Relaxed surfaces of Lu2CdS4 (Fd-3m)

Miller indices refer to the conventional cell with roughly a = 11.1 Å. A slab's termination, or an adsorbate's site, needn't be the most stable one. Unless it was free, the lattice is the bulk crystal's, which may come from another functional.

A (100) slab (8 Cd, 16 Lu and 32 S atoms), relaxed in r2SCAN with the first 26 atoms held:
56
Lattice="7.8211 0 0 0 15.6422 0 0 0 26.3007" pbc="T T F"
S 1.827 1.955 11.677
S 5.994 1.955 11.677
S 1.827 9.776 11.677
S 5.994 9.776 11.677
Lu 0 0 11.768
Lu 0 3.911 11.768
Lu 0 7.821 11.768
Lu 0 11.732 11.768
S 1.827 5.866 11.858
S 5.994 5.866 11.858
S 1.827 13.687 11.858
S 5.994 13.687 11.858
Cd 3.911 1.955 13.15
Cd 3.911 9.776 13.15
S 0 4.038 14.442
S 0 7.693 14.442
S 0 11.86 14.442
S 0 15.514 14.442
Lu 1.955 5.866 14.533
Lu 5.866 5.866 14.533
Lu 1.955 13.687 14.533
Lu 5.866 13.687 14.533
S 3.911 4.038 14.623
S 3.911 7.693 14.623
S 3.911 11.86 14.623
S 3.911 15.514 14.623
S 3.911 0.074 8.73
Cd 0 5.866 8.713
S 3.911 11.658 8.73
S 3.911 3.697 8.825
S 3.911 8.035 8.825
S 0 3.568 8.968
S 0 8.164 8.968
S 0 0.231 9.113
Lu 2.076 1.804 9.141
Lu 5.745 1.804 9.141
Lu 2.076 9.927 9.141
Lu 5.745 9.927 9.141
S 0 11.5 9.113
Cd 3.911 5.866 10.132
Cd 3.911 13.687 10.268
Cd 0 1.733 16.173
Cd 0 9.998 16.173
Lu 3.911 3.598 17.144
Lu 3.911 8.134 17.144
Lu 3.911 11.817 17.177
S 2.108 13.687 17.187
S 5.713 13.687 17.187
Lu 3.911 15.557 17.177
S 2.323 5.866 17.326
S 5.498 5.866 17.326
Cd 0 5.866 17.469
S 2.102 1.9 17.556
S 5.719 1.9 17.556
S 2.102 9.831 17.556
S 5.719 9.831 17.556

A (111) slab (8 Cd, 16 Lu and 32 S atoms), relaxed in r2SCAN:
56
Lattice="7.8211 0 0 0 13.5465 0 0 0 28.0118" pbc="T T F"
Lu 1.955 1.031 8.06
S 5.866 5.875 9.062
S 4.144 8.983 9.121
S 7.588 8.983 9.121
S 0.112 2.118 9.242
S 3.798 2.118 9.242
S 1.955 5.585 9.34
S 1.955 12.502 9.313
Cd 5.866 3.56 9.508
Cd 1.955 9.824 9.469
S 5.866 12.49 9.459
Lu 3.919 6.815 10.588
Lu 7.812 6.815 10.588
Lu 5.866 10.146 10.697
Lu 1.955 3.505 10.853
Lu 3.983 13.451 10.952
Lu 7.749 13.451 10.952
S 5.866 7.877 12.145
S 1.955 1.153 12.213
S 1.955 7.804 12.249
S 0.081 4.61 12.302
S 3.83 4.61 12.302
S 4.03 11.305 12.429
S 7.701 11.305 12.429
S 5.866 0.998 12.452
Cd 5.866 3.435 13.306
Cd 1.955 10.097 13.38
Lu 1.955 5.753 13.905
Lu 5.866 12.309 14.107
Cd 5.866 7.965 14.632
Cd 1.955 1.081 14.706
S 1.955 3.518 15.56
S 0.12 6.757 15.583
S 3.791 6.757 15.583
S 3.991 13.452 15.71
S 7.74 13.452 15.71
S 5.866 3.363 15.799
S 5.866 10.258 15.763
S 1.955 10.185 15.867
Lu 0.072 4.611 17.06
Lu 3.838 4.611 17.06
Lu 5.866 1.011 17.159
Lu 1.955 7.916 17.315
Lu 0.009 11.247 17.424
Lu 3.902 11.247 17.424
Cd 1.955 0.955 18.503
Cd 5.866 8.238 18.542
S 1.955 5.572 18.553
S 5.866 5.56 18.699
S 5.866 12.477 18.672
S 4.023 2.397 18.77
S 7.709 2.397 18.77
S 0.233 9.079 18.891
S 3.677 9.079 18.891
S 1.955 12.187 18.949
Lu 5.866 3.484 19.952

A (100) slab (4 Cd, 8 Lu and 16 S atoms), relaxed in r2SCAN with the first 14 atoms held:
28
Lattice="7.8211 0 0 0 7.8211 0 0 0 25.0085" pbc="T T F"
Cd 1.955 3.911 10.385
S 5.866 1.827 11.677
S 5.866 5.994 11.677
Lu 0 0 11.768
Lu 3.911 0 11.768
S 1.955 1.827 11.858
S 1.955 5.994 11.858
Cd 5.866 3.911 13.15
S 0.128 0 14.442
S 3.783 0 14.442
Lu 1.955 1.955 14.533
Lu 1.955 5.866 14.533
S 0.128 3.911 14.623
S 3.783 3.911 14.623
S 4.015 3.911 8.789
S 7.717 3.911 8.789
S 4.284 0 8.874
S 7.448 0 8.874
Cd 1.955 0 8.969
Lu 5.866 2.163 9.183
Lu 5.866 5.658 9.183
Cd 5.866 0 16.346
S 1.955 2.121 17.115
S 1.955 5.7 17.115
Lu 0.002 3.911 17.192
Lu 3.909 3.911 17.192
S 5.866 2.181 17.494
S 5.866 5.64 17.494

A (311) slab (8 Cd, 16 Lu and 32 S atoms), relaxed in r2SCAN with the first 22 atoms held:
56
Lattice="7.8211 0 0 -3.9105 12.9698 0 0 0 28.5797" pbc="T T F"
Lu 0 5.895 11.87
Lu 3.911 5.895 11.87
Lu 1.955 12.38 11.87
Cd -1.955 10.022 12.287
S 1.955 7.587 12.568
S -1.955 7.51 12.731
S -0.128 1.141 12.786
S 4.038 1.141 12.786
Lu 5.866 2.948 13.538
S -0.128 4.755 14.29
S 4.038 4.755 14.29
S 1.955 11.355 14.344
S -1.955 11.278 14.508
Cd 1.955 8.843 14.789
Lu 0 0 15.205
Lu 3.911 0 15.205
Lu -1.955 6.485 15.205
Cd 1.955 4.127 15.622
S 5.866 1.691 15.903
S 1.955 1.614 16.066
S -0.128 8.215 16.121
S 4.038 8.215 16.121
S 0.261 3.731 7.329
S -1.94 10.339 7.483
S 1.955 10.197 7.882
Cd -2.1 8.21 8.625
Lu 1.65 5.249 8.67
Lu -0.035 11.733 8.67
Lu 3.957 11.711 8.665
S 1.951 0.501 9.118
Cd 6.82 2.823 9.177
S 5.902 0.463 9.342
S 3.698 6.9 9.285
S 0.033 7.079 9.425
Lu 1.956 8.837 10.12
S 1.923 4.225 10.98
S 0.132 10.606 10.973
S 3.788 10.578 10.97
S 5.872 4.201 11.126
Cd 1.976 1.562 11.379
Lu -2.011 9.978 16.976
S -0.162 11.826 17.598
S 5.965 5.439 17.67
S 4.038 11.881 17.652
S 1.988 5.418 17.777
Cd 6.099 2.931 18.291
Cd 1.932 10.694 18.37
Lu 1.979 0.707 18.479
Lu 0.042 7.201 18.459
Lu 3.978 7.046 18.805
S -1.875 8.746 19.235
S 3.998 2.019 19.394
S 1.953 8.602 19.536
S 0.356 2.349 19.627
Lu 2.436 3.942 19.854
S 3.699 5.742 20.938

A (310) slab (12 Cd, 24 Lu and 48 S atoms), relaxed in r2SCAN with the first 32 atoms held:
84
Lattice="11.0607 0 0 0 17.4885 0 0 0 25.0302" pbc="T T F"
S 8.386 3.383 10.415
S 8.205 12.128 10.415
S 0.09 6.064 11.118
S 5.44 14.808 11.118
Cd 4.148 1.749 11.232
Lu 2.765 6.121 11.232
Cd 1.383 10.493 11.232
Lu 2.765 14.865 11.232
S 5.44 6.178 11.346
S 0.09 14.922 11.346
S 8.386 0.114 12.049
S 8.205 8.859 12.049
Lu 0 0 12.107
Lu 5.53 8.744 12.107
S 2.856 8.63 12.164
S 2.675 17.374 12.164
S 10.97 2.566 12.867
S 5.621 11.31 12.867
Lu 8.296 2.623 12.981
Cd 9.678 6.995 12.981
Lu 8.296 11.368 12.981
Cd 6.913 15.74 12.981
S 5.621 2.68 13.095
S 10.97 11.425 13.095
S 2.856 5.361 13.798
S 2.675 14.105 13.798
S 8.205 5.132 13.913
Lu 5.53 5.247 13.855
S 8.386 13.876 13.913
Lu 0 13.991 13.855
S 5.44 7.813 14.615
S 0.09 16.557 14.615
S 5.384 5.222 7.421
S 0.147 13.966 7.421
S 0.291 4.563 7.793
S 5.239 13.308 7.793
Lu 2.855 4.735 7.969
Lu 2.675 13.479 7.969
Cd 5.14 7.487 8.428
Cd 0.39 16.232 8.428
S 8.399 7.219 8.458
S 8.192 15.963 8.458
S 2.575 7.134 8.719
S 2.956 15.878 8.719
Lu 10.963 7.02 8.77
Lu 5.628 15.764 8.77
S 5.59 0.869 9.255
S 11.001 9.613 9.255
Cd 7.036 5.23 9.404
Cd 9.555 13.974 9.404
S 10.854 0.906 9.48
S 5.737 9.651 9.48
Lu 8.134 0.802 9.614
Lu 8.457 9.546 9.614
S 2.717 3.63 10.239
S 2.813 12.374 10.239
Lu 0.011 3.49 10.276
Lu 5.52 12.234 10.276
Cd 1.48 3.437 14.823
S 0.036 7.961 14.815
Cd 4.05 12.181 14.823
S 5.495 16.706 14.815
Lu 2.762 7.866 15.01
Lu 2.768 16.611 15.01
Lu 5.391 1.873 15.492
Lu 0.139 10.617 15.492
S 8.11 1.782 15.572
S 8.481 10.526 15.572
S 2.881 1.612 15.725
S 2.649 10.357 15.725
Cd 7.445 8.275 16.054
Cd 9.146 17.019 16.054
S 5.665 4.296 16.318
S 10.926 13.041 16.318
Lu 8.254 4.378 16.38
Lu 8.337 13.123 16.38
S 10.832 4.057 16.577
S 5.759 12.801 16.577
Lu 0.043 6.514 16.969
Lu 5.488 15.259 16.969
S 2.397 7.07 17.364
S 3.134 15.814 17.364
S 8.543 6.717 17.591
S 8.048 15.461 17.591
